Relaxed structures: P63/mmc Zr2InN(0001) on P63/mmc Mg(0001)

1 cell of Zr2InN(0001) on 1 of Mg(0001), with [1-210] along [11-20]; the film is strained by −4.4% and −4.4% in the plane and +3.0% along its normal. The learned potential PET-MAD placed the film on the substrate, for up to three pairs of terminations. DFT then relaxed up to 6 Å on each side of the interface, with the rest of the substrate held and the rest of the film rigid, and the same atoms of each slab alone.

The interface (2 In, 5 Mg, 2 N and 4 Zr atoms), relaxed in r2SCAN+rVV10:
13
Lattice="3.1418 0 0 -1.5709 2.7208 0 0 0 40.32" pbc="T T F"
Mg 1.571 0.907 7.285
Mg 0.001 1.813 9.901
Mg 1.571 0.907 12.498
Mg -0.001 1.816 15.059
Mg 1.568 0.909 17.638
Zr 0.009 1.81 20.26
N -1.561 2.716 21.561
Zr 1.582 0.901 22.858
In 0.008 1.81 25.397
Zr 1.577 0.905 27.921
N -1.565 2.719 29.235
Zr 0.004 1.812 30.52
In 1.582 0.895 33.083

The strained slab of P63/mmc Zr2InN(0001) alone (2 In, 2 N and 4 Zr atoms), relaxed in r2SCAN+rVV10:
8
Lattice="3.1418 0 0 -1.5709 2.7208 0 0 0 25.92" pbc="T T F"
Zr 0.021 1.805 6.541
N -1.555 2.715 7.838
Zr 1.59 0.899 9.125
In 0.012 1.81 11.663
Zr 1.58 0.905 14.187
N -1.561 2.718 15.501
Zr 0.008 1.811 16.786
In 1.585 0.894 19.35

The interface (2 In, 5 Mg, 2 N and 4 Zr atoms), relaxed in r2SCAN+rVV10:
13
Lattice="3.1418 0 0 -1.5709 2.7208 0 0 0 40.32" pbc="T T F"
Mg 1.571 0.907 7.425
Mg 0.001 1.813 10.042
Mg 1.571 0.907 12.639
Mg 0.002 1.823 15.178
Mg 1.566 0.928 17.708
In -0.013 1.844 20.178
Zr 1.575 0.93 22.694
N 0.005 0.023 24.011
Zr 0.004 1.836 25.311
In 1.578 0.928 27.841
Zr 0.008 1.837 30.355
N 0.01 0.024 31.621
Zr 1.581 0.934 32.932

The strained slab of P63/mmc Zr2InN(0001) alone (2 In, 2 N and 4 Zr atoms), relaxed in r2SCAN+rVV10:
8
Lattice="3.1418 0 0 -1.5709 2.7208 0 0 0 25.92" pbc="T T F"
In -0.003 1.834 6.548
Zr 1.577 0.926 9.116
N 0.006 0.02 10.44
Zr 0.002 1.836 11.731
In 1.576 0.928 14.261
Zr 0.006 1.837 16.775
N 0.008 0.024 18.041
Zr 1.579 0.933 19.352
